Relaxed structures from a DFT study of these cases:
- MoCl5 adsorbed on a full inhibitor layer of butanethiol (bound by BuSH → C4H9S* + ½ H2; 5.6 per nm²) on bare TiN(100)
- the reaction [C4H9S]* + MoCl5 → Cl* + [C4H9S]MoCl4* at a full inhibitor layer of butanethiol (bound by BuSH → C4H9S* + ½ H2; 5.6 per nm²) on bare TiN(100)
- the reaction MoCl5 → MoCl4* + Cl* at a full inhibitor layer of butanethiol (bound by BuSH → C4H9S* + ½ H2; 5.6 per nm²) on bare TiN(100)
- MoCl5 adsorbed on a full inhibitor layer of butanethiol (bound by BuSH → C4H9S* + ½ H2; 5.6 per nm²), less one molecule per cell, on bare TiN(100)
- the reaction [C4H9S]* + MoCl5 → Cl* + [C4H9S]MoCl4 at a full inhibitor layer of butanethiol (bound by BuSH → C4H9S* + ½ H2; 5.6 per nm²), less one molecule per cell, on bare TiN(100)
- the reaction MoCl5 → MoCl4* + Cl* at a full inhibitor layer of butanethiol (bound by BuSH → C4H9S* + ½ H2; 5.6 per nm²), less one molecule per cell, on bare TiN(100)

They can include metastable forms and reference structures, such as a clean host or a free molecule. Learned potentials proposed many of the starting structures, and made any amorphous part.

A slab (C40Cl5H90MoN80S10Ti80, net moment 0.8 μB), relaxed in r2SCAN+rVV10 with the first 80 atoms held:
306
Lattice="13.3585 0 0 0 13.3585 0 0 0 32.5" pbc="T T F"
N 0 0 6
N 6.679 0 6
Ti 4.676 0.668 6
Ti 11.355 0.668 6
N 2.672 1.336 6
N 9.351 1.336 6
Ti 0.668 2.004 6
Ti 7.347 2.004 6
N 5.343 2.672 6
N 12.023 2.672 6
Ti 3.34 3.34 6
Ti 10.019 3.34 6
N 1.336 4.008 6
N 8.015 4.008 6
Ti 6.011 4.676 6
Ti 12.691 4.676 6
N 4.008 5.343 6
N 10.687 5.343 6
Ti 2.004 6.011 6
Ti 8.683 6.011 6
N 0 6.679 6
N 6.679 6.679 6
Ti 4.676 7.347 6
Ti 11.355 7.347 6
N 2.672 8.015 6
N 9.351 8.015 6
Ti 0.668 8.683 6
Ti 7.347 8.683 6
N 5.343 9.351 6
N 12.023 9.351 6
Ti 3.34 10.019 6
Ti 10.019 10.019 6
N 1.336 10.687 6
N 8.015 10.687 6
Ti 6.011 11.355 6
Ti 12.691 11.355 6
N 4.008 12.023 6
N 10.687 12.023 6
Ti 2.004 12.691 6
Ti 8.683 12.691 6
Ti 0 0 8.112
Ti 6.679 0 8.112
N 4.676 0.668 8.112
N 11.355 0.668 8.112
Ti 2.672 1.336 8.112
Ti 9.351 1.336 8.112
N 0.668 2.004 8.112
N 7.347 2.004 8.112
Ti 5.343 2.672 8.112
Ti 12.023 2.672 8.112
N 3.34 3.34 8.112
N 10.019 3.34 8.112
Ti 1.336 4.008 8.112
Ti 8.015 4.008 8.112
N 6.011 4.676 8.112
N 12.691 4.676 8.112
Ti 4.008 5.343 8.112
Ti 10.687 5.343 8.112
N 2.004 6.011 8.112
N 8.683 6.011 8.112
Ti 0 6.679 8.112
Ti 6.679 6.679 8.112
N 4.676 7.347 8.112
N 11.355 7.347 8.112
Ti 2.672 8.015 8.112
Ti 9.351 8.015 8.112
N 0.668 8.683 8.112
N 7.347 8.683 8.112
Ti 5.343 9.351 8.112
Ti 12.023 9.351 8.112
N 3.34 10.019 8.112
N 10.019 10.019 8.112
Ti 1.336 10.687 8.112
Ti 8.015 10.687 8.112
N 6.011 11.355 8.112
N 12.691 11.355 8.112
Ti 4.008 12.023 8.112
Ti 10.687 12.023 8.112
N 2.004 12.691 8.112
N 8.683 12.691 8.112
N 6.679 0.006 10.249
Ti 4.667 0.65 10.213
Ti 11.366 0.67 10.223
N 2.681 1.335 10.248
Ti 0.687 1.986 10.219
Ti 7.37 2 10.221
Ti 3.327 3.335 10.205
N 1.321 4.007 10.242
Ti 6.005 4.684 10.23
Ti 1.983 6.014 10.215
Ti 4.673 7.36 10.21
Ti 0.649 8.689 10.235
Ti 7.351 8.659 10.242
Ti 3.318 10.017 10.246
Ti 10.039 9.995 10.227
Ti 6.022 11.367 10.215
Ti 12.689 11.359 10.224
Ti 2.011 12.706 10.22
Ti 8.675 12.684 10.222
N 9.357 1.329 10.287
N 5.345 2.667 10.26
N 12.033 2.673 10.271
Ti 10.025 3.344 10.253
N 8.013 4.016 10.287
Ti 12.652 4.665 10.339
N 10.687 5.338 10.282
N 3.996 5.351 10.259
Ti 8.715 6.019 10.253
N 6.682 6.669 10.264
N 13.342 6.676 10.266
Ti 11.336 7.346 10.255
N 2.66 8.016 10.27
N 9.345 8.022 10.283
N 5.34 9.361 10.27
N 12.024 9.353 10.25
N 1.331 10.693 10.281
N 8.018 10.672 10.251
N 4.01 12.008 10.274
N 10.681 12.019 10.258
N 0.008 13.351 10.278
N 11.381 0.644 12.21
N 3.36 3.358 12.241
N 1.955 5.997 12.242
N 8.684 6.03 12.239
N 4.709 7.379 12.23
N 11.374 7.372 12.24
N 6.068 11.393 12.243
N 2.063 12.714 12.237
N 8.618 12.66 12.246
N 4.688 0.649 12.256
N 0.739 1.968 12.255
N 7.38 2.045 12.259
Ti 5.323 2.673 12.279
N 10.012 3.303 12.26
Ti 1.366 3.981 12.346
N 5.91 4.637 12.259
N 7.287 8.628 12.304
N 0.685 8.688 12.346
N 3.265 9.987 12.305
N 10.058 10.031 12.276
Ti 7.991 10.693 12.342
N 12.648 11.381 12.253
Ti 6.688 0.028 12.445
Ti 9.339 1.276 12.428
Ti 7.989 4.022 12.427
N 12.651 4.671 12.398
Ti 3.984 5.388 12.353
Ti 6.663 6.648 12.38
Ti 0.004 6.72 12.369
Ti 2.677 8.003 12.386
Ti 5.316 9.367 12.373
Ti 1.317 10.709 12.385
Ti 4.037 12.003 12.398
Ti 10.692 12.029 12.388
Ti 2.713 1.315 12.523
Ti 12.046 2.62 12.452
Ti 12.018 9.383 12.488
Ti 0.043 13.338 12.507
Ti 10.62 5.36 12.706
Ti 9.328 8.094 12.669
Mo 12.649 4.232 14.54
S 7.336 5.402 14.504
S 8.688 9.75 14.528
S 4.955 10.834 14.483
S 10.383 13.224 14.49
Cl 1.707 3.935 14.635
S 3.728 6.93 14.554
Cl 10.042 6.959 14.611
S 1.052 12.294 14.578
S 6.931 1.053 14.651
S 3.578 1.401 14.744
Cl 12.623 1.842 14.722
S 10.298 3.954 14.849
Cl 13.222 6.561 14.775
S 12.5 9.388 14.758
H 5.119 4.615 15.167
H 6.546 8.844 15.237
H 2.781 10.139 15.299
C 6.11 4.678 15.631
C 7.537 8.948 15.686
C 3.783 10.231 15.732
H 12.308 11.981 15.689
H 8.501 12.34 15.694
H 6.446 3.657 15.829
H 1.877 6.021 15.823
H 1.45 1.57 15.869
H 7.936 7.944 15.855
H 5.275 13.218 15.862
H 10.551 8.831 16.045
H 4.122 9.228 15.992
C 13.343 11.954 16.024
C 9.523 12.599 15.951
C 6.263 0.227 16.13
C 2.879 6.346 16.064
C 2.479 1.47 16.203
H 10.018 11.67 16.236
C 11.483 9.347 16.259
H 0.224 10.926 16.296
H 3.439 5.462 16.375
H 6.875 12.719 16.382
H 8.654 3.789 16.485
H 11.239 10.381 16.506
H 2.589 0.469 16.619
C 9.695 4.115 16.573
H 3.409 12.128 16.648
H 5.577 6.463 16.704
H 9.07 1.171 16.762
H 7.036 10.708 16.816
C 6.1 5.522 16.906
H 2.203 8.203 16.894
C 3.784 11.146 16.949
H 13.195 0.501 17.04
H 5.611 2.068 16.981
H 2.495 3.49 16.973
Cl 12.881 4.15 16.978
C 7.481 9.724 16.995
C 9.617 0.273 17.065
H 10.258 3.308 17.052
H 7.131 5.799 17.145
H 9.145 6.15 17.064
H 10.663 0.584 17.181
C 2.802 7.341 17.202
C 0.165 12.837 17.245
C 6.172 1.189 17.302
C 2.785 2.488 17.293
H 12.398 7.657 17.251
H 4.816 11.297 17.282
C 9.787 5.352 17.447
C 12.192 8.715 17.445
H 8.501 9.9 17.357
H 3.853 2.512 17.506
H 10.812 5.729 17.467
H 3.801 7.714 17.456
H 1.217 12.889 17.526
H 7.167 1.545 17.587
H 13.164 9.196 17.609
H 5.657 8.847 17.725
H 1.929 10.437 17.782
H 4.479 4.511 17.912
C 5.506 4.82 18.119
C 6.689 8.987 18.067
C 2.965 10.593 18.108
H 11.695 12.131 18.13
H 4.458 0.278 18.202
H 1.164 6.351 18.176
H 7.103 7.982 18.191
H 0.978 1.929 18.304
H 6.068 3.899 18.302
H 8.052 12.792 18.288
C 2.179 6.679 18.428
H 3.35 9.606 18.367
C 12.739 12.272 18.426
C 9.091 13.113 18.399
C 5.476 0.544 18.497
C 2.018 2.133 18.567
H 10.415 8.261 18.555
H 2.739 5.767 18.652
C 11.319 8.864 18.689
H 13.122 11.273 18.667
H 9.648 12.212 18.687
H 5.972 12.954 18.735
H 8.343 4.491 18.79
H 10.982 9.904 18.77
C 9.344 4.935 18.852
H 2.427 1.204 18.982
H 8.656 1.708 19.235
H 10.008 4.137 19.201
H 4.998 6.627 19.206
H 2.602 12.463 19.162
H 1.466 4.089 19.284
H 6.273 10.719 19.304
H 12.474 0.814 19.435
C 5.536 5.69 19.368
C 6.699 9.717 19.402
C 2.989 11.461 19.357
C 9.202 0.8 19.501
H 8.725 6.905 19.535
H 1.587 8.479 19.488
H 4.895 2.348 19.55
C 2.035 3.224 19.626
H 6.561 5.943 19.648
H 10.243 1.086 19.662
C 5.435 1.419 19.74
C 2.157 7.566 19.664
H 4.007 11.571 19.74
C 12.81 13.157 19.662
H 7.72 9.829 19.776
H 3.051 3.557 19.857
C 9.34 6.065 19.87
H 12.447 7.459 19.899
H 10.349 6.439 20.038
H 3.167 7.859 19.963
C 12.033 8.468 19.972
H 0.475 13.231 20.036
H 6.44 1.682 20.075
H 5.072 5.184 20.218
H 12.863 9.148 20.177
H 6.12 9.181 20.158
H 2.381 11.02 20.151
H 8.803 0.433 20.449
H 1.7 7.048 20.51
H 12.185 12.766 20.468
H 4.93 0.909 20.564
H 1.584 2.872 20.557
H 8.946 5.728 20.831
H 11.36 8.497 20.831

A slab (C40Cl5H90MoN80S10Ti80, net moment 2.6 μB), relaxed in r2SCAN+rVV10 with the first 80 atoms held:
306
Lattice="13.3585 0 0 0 13.3585 0 0 0 32.5" pbc="T T F"
N 0 0 6
N 6.679 0 6
Ti 4.676 0.668 6
Ti 11.355 0.668 6
N 2.672 1.336 6
N 9.351 1.336 6
Ti 0.668 2.004 6
Ti 7.347 2.004 6
N 5.343 2.672 6
N 12.023 2.672 6
Ti 3.34 3.34 6
Ti 10.019 3.34 6
N 1.336 4.008 6
N 8.015 4.008 6
Ti 6.011 4.676 6
Ti 12.691 4.676 6
N 4.008 5.343 6
N 10.687 5.343 6
Ti 2.004 6.011 6
Ti 8.683 6.011 6
N 0 6.679 6
N 6.679 6.679 6
Ti 4.676 7.347 6
Ti 11.355 7.347 6
N 2.672 8.015 6
N 9.351 8.015 6
Ti 0.668 8.683 6
Ti 7.347 8.683 6
N 5.343 9.351 6
N 12.023 9.351 6
Ti 3.34 10.019 6
Ti 10.019 10.019 6
N 1.336 10.687 6
N 8.015 10.687 6
Ti 6.011 11.355 6
Ti 12.691 11.355 6
N 4.008 12.023 6
N 10.687 12.023 6
Ti 2.004 12.691 6
Ti 8.683 12.691 6
Ti 0 0 8.112
Ti 6.679 0 8.112
N 4.676 0.668 8.112
N 11.355 0.668 8.112
Ti 2.672 1.336 8.112
Ti 9.351 1.336 8.112
N 0.668 2.004 8.112
N 7.347 2.004 8.112
Ti 5.343 2.672 8.112
Ti 12.023 2.672 8.112
N 3.34 3.34 8.112
N 10.019 3.34 8.112
Ti 1.336 4.008 8.112
Ti 8.015 4.008 8.112
N 6.011 4.676 8.112
N 12.691 4.676 8.112
Ti 4.008 5.343 8.112
Ti 10.687 5.343 8.112
N 2.004 6.011 8.112
N 8.683 6.011 8.112
Ti 0 6.679 8.112
Ti 6.679 6.679 8.112
N 4.676 7.347 8.112
N 11.355 7.347 8.112
Ti 2.672 8.015 8.112
Ti 9.351 8.015 8.112
N 0.668 8.683 8.112
N 7.347 8.683 8.112
Ti 5.343 9.351 8.112
Ti 12.023 9.351 8.112
N 3.34 10.019 8.112
N 10.019 10.019 8.112
Ti 1.336 10.687 8.112
Ti 8.015 10.687 8.112
N 6.011 11.355 8.112
N 12.691 11.355 8.112
Ti 4.008 12.023 8.112
Ti 10.687 12.023 8.112
N 2.004 12.691 8.112
N 8.683 12.691 8.112
Ti 4.697 0.639 10.243
Ti 0.653 1.947 10.198
Ti 3.342 3.339 10.203
Ti 9.997 3.328 10.244
N 1.32 4.003 10.242
Ti 6.006 4.652 10.227
Ti 12.658 4.679 10.228
N 10.678 5.335 10.249
N 3.995 5.352 10.246
Ti 1.977 6.029 10.213
Ti 8.699 6.003 10.231
Ti 11.339 7.348 10.229
Ti 4.675 7.356 10.211
Ti 0.664 8.698 10.225
Ti 7.346 8.689 10.223
Ti 3.33 10.016 10.234
Ti 10.05 10.037 10.235
Ti 6.046 11.376 10.233
Ti 12.704 11.386 10.244
Ti 1.983 12.703 10.235
N 0 13.349 10.216
N 6.695 0 10.255
Ti 11.377 0.652 10.254
N 2.685 1.331 10.254
N 9.356 1.333 10.301
Ti 7.343 1.985 10.256
N 5.337 2.656 10.279
N 12.018 2.667 10.276
N 8.002 4.001 10.271
N 6.68 6.672 10.251
N 13.338 6.687 10.268
N 2.667 8.012 10.262
N 9.345 8.023 10.27
N 5.342 9.363 10.256
N 12.03 9.352 10.282
N 1.336 10.695 10.258
N 8.035 10.682 10.281
N 4.01 12.009 10.286
N 10.693 12.028 10.258
Ti 8.685 12.698 10.259
N 0.697 1.959 12.198
N 3.31 3.411 12.215
Ti 1.313 4.035 12.226
N 1.899 5.983 12.24
N 4.721 7.384 12.249
N 4.697 0.591 12.271
N 11.405 0.677 12.295
N 10.013 3.344 12.293
N 5.941 4.667 12.309
N 12.705 4.667 12.323
Ti 4.004 5.358 12.338
N 8.689 6.031 12.312
Ti 6.693 6.671 12.273
N 11.293 7.335 12.282
N 0.71 8.704 12.255
N 7.278 8.651 12.271
N 3.267 9.979 12.266
N 10.095 10.045 12.267
N 12.713 11.338 12.278
N 6.086 11.382 12.262
N 2 12.749 12.289
N 8.705 12.671 12.339
Ti 2.666 1.335 12.376
Ti 9.344 1.406 12.417
N 7.33 2.016 12.371
Ti 5.287 2.631 12.364
Ti 12.067 2.618 12.381
Ti 7.937 4.022 12.404
Ti 10.667 5.316 12.359
Ti 13.32 6.709 12.379
Ti 2.665 7.981 12.356
Ti 9.346 8.024 12.39
Ti 5.342 9.342 12.365
Ti 12.046 9.313 12.417
Ti 8.049 10.647 12.384
Ti 1.325 10.721 12.394
Ti 4.063 11.979 12.374
Ti 10.713 12.027 12.441
Ti 6.71 13.351 12.605
Ti 0.015 0.004 12.977
S 3.509 6.59 14.43
S 3.545 2.231 14.472
S 8.96 9.341 14.506
S 5.026 10.57 14.469
S 0.021 1.896 14.571
S 13.05 8.206 14.601
S 1.377 11.872 14.635
Cl 10.962 5.113 14.743
S 11.18 12.633 14.662
S 7.525 4.878 14.766
S 6.814 0.473 14.879
Cl 9.646 2.019 14.952
H 5.156 4.577 14.966
H 1.324 5.688 14.964
H 4.178 0.15 15.533
C 2.295 5.728 15.474
H 6.801 9.03 15.531
H 2.982 9.766 15.485
H 2.652 4.702 15.611
H 4.31 8.623 15.629
C 5.983 4.468 15.668
H 7.818 7.576 15.686
C 4.047 9.678 15.714
C 3.575 1.013 15.82
C 7.807 8.665 15.754
H 2.541 0.672 15.92
H 11.019 7.788 15.867
H 7.278 11.711 15.929
H 6.058 3.424 15.963
H 9.514 11.688 15.998
C 12.084 7.694 16.085
H 0.999 10.065 16.129
H 10.951 10.695 16.12
H 12.981 11.141 16.103
C 10.596 11.726 16.139
H 12.287 6.633 16.226
C 0.708 11.116 16.156
C 6.711 12.597 16.224
C 12.904 1.503 16.267
Mo 9.346 4.091 16.32
H 5.667 12.295 16.279
H 13.04 0.429 16.353
H 11.851 1.728 16.414
H 5.428 6.358 16.543
H 1.757 7.449 16.624
C 2.197 6.462 16.799
C 5.847 5.399 16.872
H 5.135 1.887 17.002
H 1.465 2.144 17.026
C 4.064 1.686 17.09
C 8.285 9.119 17.131
C 4.395 10.172 17.108
H 3.58 2.664 17.176
H 0.18 3.33 17.158
H 3.211 6.642 17.166
H 5.481 10.238 17.191
H 8.319 10.212 17.159
C 0.404 2.268 17.26
H 6.844 5.616 17.251
H 9.318 8.786 17.265
H 12.152 9.494 17.283
H 4.027 11.19 17.258
H 10.553 0.113 17.396
Cl 9.209 6.124 17.423
C 12.464 8.45 17.356
C 1.238 11.804 17.407
H 2.327 11.842 17.366
C 10.941 12.448 17.43
H 0.914 12.846 17.422
H 8.227 0.027 17.549
H 0.193 8.464 17.465
H 12.024 12.536 17.541
H 0.365 5.635 17.597
C 7.157 13.159 17.564
H 6.667 0.758 17.734
Cl 7.911 2.993 17.784
H 3.984 4.776 17.813
Cl 11.075 3.643 17.856
H 1.789 4.675 17.906
C 1.424 5.705 17.867
C 5.053 4.821 18.039
H 4.302 8.25 18.028
H 2.782 9.101 18.031
H 7.188 7.55 18.11
H 5.381 3.795 18.198
C 3.856 9.238 18.181
C 7.428 8.598 18.282
H 6.478 9.129 18.292
H 4.25 13.265 18.288
H 2.708 0.718 18.442
C 3.784 0.894 18.359
H 10.758 7.797 18.478
C 11.84 7.815 18.6
H 10.701 10.674 18.627
H 7.289 11.249 18.572
H 9.295 11.7 18.586
C 10.383 11.722 18.647
C 0.128 1.812 18.694
H 12.131 6.761 18.652
H 1.196 10.09 18.7
H 13.076 11.001 18.707
C 0.804 11.109 18.697
H 5.742 12.023 18.723
C 6.817 12.222 18.722
H 12.416 1.631 18.815
H 0.623 0.855 18.863
C 1.592 6.352 19.234
H 5.014 6.653 19.231
H 1.352 7.416 19.192
C 5.299 5.601 19.325
H 5.349 1.832 19.536
C 4.28 1.617 19.604
H 1.643 3.065 19.621
H 6.362 5.569 19.581
H 2.625 6.264 19.576
C 8.102 8.742 19.641
C 4.13 9.703 19.604
H 3.768 2.574 19.726
C 0.586 2.813 19.742
H 0.009 3.736 19.659
H 8.997 8.119 19.697
H 5.198 9.698 19.83
H 8.402 9.775 19.839
H 3.77 10.72 19.763
C 12.172 8.511 19.915
H 2.303 12.105 19.923
H 10.518 0.073 19.972
H 0.946 5.896 19.985
H 11.765 9.523 19.955
C 1.25 11.822 19.969
C 10.813 12.379 19.951
H 13.247 8.585 20.088
H 11.897 12.343 20.073
H 0.682 12.736 20.144
C 7.221 12.786 20.078
H 8.283 13.028 20.107
H 4.739 5.178 20.162
H 6.676 0.344 20.301
H 3.633 9.057 20.331
H 7.433 8.428 20.445
H 4.108 1.028 20.507
H 0.451 2.421 20.752
H 11.743 7.955 20.751
H 1.114 11.18 20.841
H 10.363 11.885 20.815
H 7.016 12.07 20.878

A slab (C36ClH81N80S9Ti80), relaxed in r2SCAN+rVV10 with the first 80 atoms held:
287
Lattice="13.3585 0 0 0 13.3585 0 0 0 32.5" pbc="T T F"
N 0 0 6
N 6.679 0 6
Ti 4.676 0.668 6
Ti 11.355 0.668 6
N 2.672 1.336 6
N 9.351 1.336 6
Ti 0.668 2.004 6
Ti 7.347 2.004 6
N 5.343 2.672 6
N 12.023 2.672 6
Ti 3.34 3.34 6
Ti 10.019 3.34 6
N 1.336 4.008 6
N 8.015 4.008 6
Ti 6.011 4.676 6
Ti 12.691 4.676 6
N 4.008 5.343 6
N 10.687 5.343 6
Ti 2.004 6.011 6
Ti 8.683 6.011 6
N 0 6.679 6
N 6.679 6.679 6
Ti 4.676 7.347 6
Ti 11.355 7.347 6
N 2.672 8.015 6
N 9.351 8.015 6
Ti 0.668 8.683 6
Ti 7.347 8.683 6
N 5.343 9.351 6
N 12.023 9.351 6
Ti 3.34 10.019 6
Ti 10.019 10.019 6
N 1.336 10.687 6
N 8.015 10.687 6
Ti 6.011 11.355 6
Ti 12.691 11.355 6
N 4.008 12.023 6
N 10.687 12.023 6
Ti 2.004 12.691 6
Ti 8.683 12.691 6
Ti 0 0 8.112
Ti 6.679 0 8.112
N 4.676 0.668 8.112
N 11.355 0.668 8.112
Ti 2.672 1.336 8.112
Ti 9.351 1.336 8.112
N 0.668 2.004 8.112
N 7.347 2.004 8.112
Ti 5.343 2.672 8.112
Ti 12.023 2.672 8.112
N 3.34 3.34 8.112
N 10.019 3.34 8.112
Ti 1.336 4.008 8.112
Ti 8.015 4.008 8.112
N 6.011 4.676 8.112
N 12.691 4.676 8.112
Ti 4.008 5.343 8.112
Ti 10.687 5.343 8.112
N 2.004 6.011 8.112
N 8.683 6.011 8.112
Ti 0 6.679 8.112
Ti 6.679 6.679 8.112
N 4.676 7.347 8.112
N 11.355 7.347 8.112
Ti 2.672 8.015 8.112
Ti 9.351 8.015 8.112
N 0.668 8.683 8.112
N 7.347 8.683 8.112
Ti 5.343 9.351 8.112
Ti 12.023 9.351 8.112
N 3.34 10.019 8.112
N 10.019 10.019 8.112
Ti 1.336 10.687 8.112
Ti 8.015 10.687 8.112
N 6.011 11.355 8.112
N 12.691 11.355 8.112
Ti 4.008 12.023 8.112
Ti 10.687 12.023 8.112
N 2.004 12.691 8.112
N 8.683 12.691 8.112
Ti 4.666 0.673 10.236
Ti 11.374 0.668 10.228
Ti 0.661 1.994 10.232
Ti 7.361 2.018 10.223
Ti 10.001 3.326 10.236
Ti 3.358 3.351 10.226
Ti 6.018 4.662 10.239
Ti 12.701 4.675 10.226
Ti 1.997 6 10.237
Ti 8.697 6.011 10.231
N 6.681 6.676 10.239
Ti 11.33 7.339 10.242
Ti 4.67 7.364 10.213
Ti 0.675 8.681 10.227
Ti 7.354 8.679 10.217
Ti 3.321 10.011 10.231
Ti 10.033 10 10.233
N 8.018 10.685 10.241
Ti 12.676 11.341 10.236
Ti 6 11.367 10.208
Ti 2.016 12.695 10.225
Ti 8.676 12.696 10.219
N 6.673 0.012 10.259
N 2.669 1.346 10.266
N 9.36 1.323 10.269
N 5.353 2.667 10.276
N 12.02 2.673 10.262
N 1.343 3.996 10.275
N 8.016 4.015 10.265
N 10.692 5.328 10.278
N 4.012 5.353 10.272
N 13.352 6.682 10.265
N 2.67 8.005 10.27
N 9.344 8.013 10.257
N 12.024 9.334 10.277
N 5.338 9.363 10.261
N 1.327 10.693 10.266
N 4.006 12.017 10.266
N 10.68 12.019 10.264
N 0.005 13.343 10.271
N 7.411 2.026 12.242
Ti 6.683 6.692 12.235
N 4.733 7.395 12.242
N 0.722 8.712 12.248
Ti 8.018 10.679 12.239
N 6.061 11.393 12.242
N 4.606 0.638 12.288
N 11.415 0.691 12.28
N 0.609 1.966 12.288
N 9.976 3.297 12.279
N 3.414 3.379 12.257
N 12.747 4.704 12.254
Ti 10.698 5.312 12.349
N 1.944 5.974 12.298
N 8.688 6.018 12.323
N 11.292 7.301 12.291
N 7.31 8.694 12.296
N 3.276 9.989 12.299
N 12.616 11.31 12.287
N 2.063 12.72 12.257
N 8.609 12.664 12.253
Ti 6.659 0.016 12.377
Ti 9.369 1.291 12.359
Ti 2.675 1.352 12.378
Ti 5.374 2.658 12.382
Ti 12.03 2.675 12.395
Ti 1.355 3.98 12.378
N 6.001 4.685 12.354
Ti 4.013 5.369 12.389
Ti 0.009 6.686 12.388
Ti 2.692 7.988 12.381
Ti 12.02 9.305 12.367
Ti 5.329 9.391 12.371
N 10.031 10.025 12.362
Ti 1.329 10.7 12.375
Ti 4.024 11.998 12.371
Ti 10.685 12.017 12.375
Ti 0.016 13.33 12.371
Ti 8.028 4.017 12.479
Ti 9.333 8.019 12.488
S 6.299 1.348 14.489
S 2.323 2.705 14.51
S 11.818 3.894 14.543
S 3.647 6.75 14.509
S 13.093 7.987 14.522
S 4.978 10.762 14.528
S 0.927 12.059 14.505
S 10.229 13.226 14.511
H 7.246 6.756 14.611
Cl 7.991 4.231 14.776
S 9.021 8.398 14.824
H 8.066 12.212 14.864
H 6.642 8.353 15.148
H 12.122 11.187 15.127
H 4.123 0.604 15.238
H 1.56 5.778 15.25
H 2.823 9.907 15.207
H 0.212 1.804 15.257
C 7.437 7.612 15.278
H 9.907 2.68 15.371
H 11.133 6.854 15.361
C 8.981 12.307 15.464
H 9.369 11.297 15.628
C 5.1 0.754 15.712
C 1.183 1.982 15.731
C 2.511 6.025 15.736
C 3.773 10.093 15.72
C 13.068 11.353 15.656
C 10.845 3.022 15.808
C 12.086 7.166 15.794
H 1.594 1.006 16.001
H 2.968 5.083 16.05
H 4.159 9.125 16.05
H 0.088 10.373 15.953
H 11.412 2.131 16.092
H 12.626 6.261 16.085
H 5.448 13.138 16.059
H 5.796 5.749 16.345
H 4.61 2.698 16.492
H 3.169 11.984 16.546
H 12.409 13.196 16.535
H 8.167 0.586 16.587
H 1.761 7.843 16.607
H 11.298 8.965 16.644
H 0.527 3.797 16.67
H 10.092 4.829 16.672
C 7.451 7.067 16.699
H 8.217 6.289 16.77
C 8.666 12.99 16.786
C 5.014 1.749 16.863
C 2.303 6.947 16.929
C 3.579 11.033 16.902
C 12.866 12.256 16.862
C 1.053 2.88 16.954
C 10.588 3.914 17.009
H 5.35 7.29 17.042
C 11.858 8.086 16.981
C 6.096 6.491 17.093
H 6.883 11.841 17.146
H 6.026 1.966 17.225
H 2.054 3.183 17.28
H 3.277 7.284 17.296
H 0.484 12.51 17.288
H 9.601 13.228 17.304
H 11.545 4.221 17.449
H 7.738 7.869 17.391
H 12.822 8.448 17.356
H 4.554 11.256 17.351
H 1.683 10.227 17.524
H 11.035 11.325 17.507
H 8.748 3.006 17.626
H 3.145 1.037 17.656
H 0.572 5.945 17.735
H 10.165 6.988 17.69
C 7.799 12.114 17.683
H 12.691 1.901 17.808
H 8.322 11.169 17.879
C 12.005 11.603 17.936
C 4.162 1.229 18.014
C 2.662 10.443 17.968
C 0.337 2.202 18.118
C 9.729 3.228 18.064
C 1.563 6.264 18.074
C 11.09 7.399 18.103
H 12.474 10.665 18.25
H 4.552 0.261 18.345
H 10.173 2.259 18.326
H 2.096 5.346 18.346
H 3.063 9.478 18.295
H 0.863 1.274 18.372
H 6.767 4.997 18.511
C 6.092 5.857 18.475
H 11.668 6.544 18.473
H 5.093 5.504 18.744
H 6.94 0.388 18.821
H 11.312 0.078 18.875
H 3.742 3.172 18.885
H 10.16 9.183 18.903
H 2.101 12.335 18.878
C 7.459 12.801 18.998
H 13.083 4.021 19.137
H 9.139 5.052 19.077
H 0.897 8.077 19.071
C 4.126 2.195 19.19
H 6.412 6.568 19.243
C 2.494 11.358 19.173
C 11.799 12.497 19.151
C 9.568 4.076 19.318
C 1.423 7.149 19.306
C 10.76 8.339 19.254
C 0.247 3.086 19.355
H 5.129 2.354 19.595
H 6.818 12.18 19.627
H 12.755 12.751 19.617
H 8.366 13.028 19.565
H 1.242 3.346 19.726
H 2.404 7.419 19.706
H 11.667 8.746 19.709
H 3.453 11.531 19.67
H 10.535 4.252 19.797
H 1.81 10.929 19.908
H 11.177 12.008 19.904
H 3.493 1.823 19.998
H 8.914 3.596 20.049
H 10.196 7.827 20.036
H 0.867 6.641 20.097
H 13.068 2.584 20.162
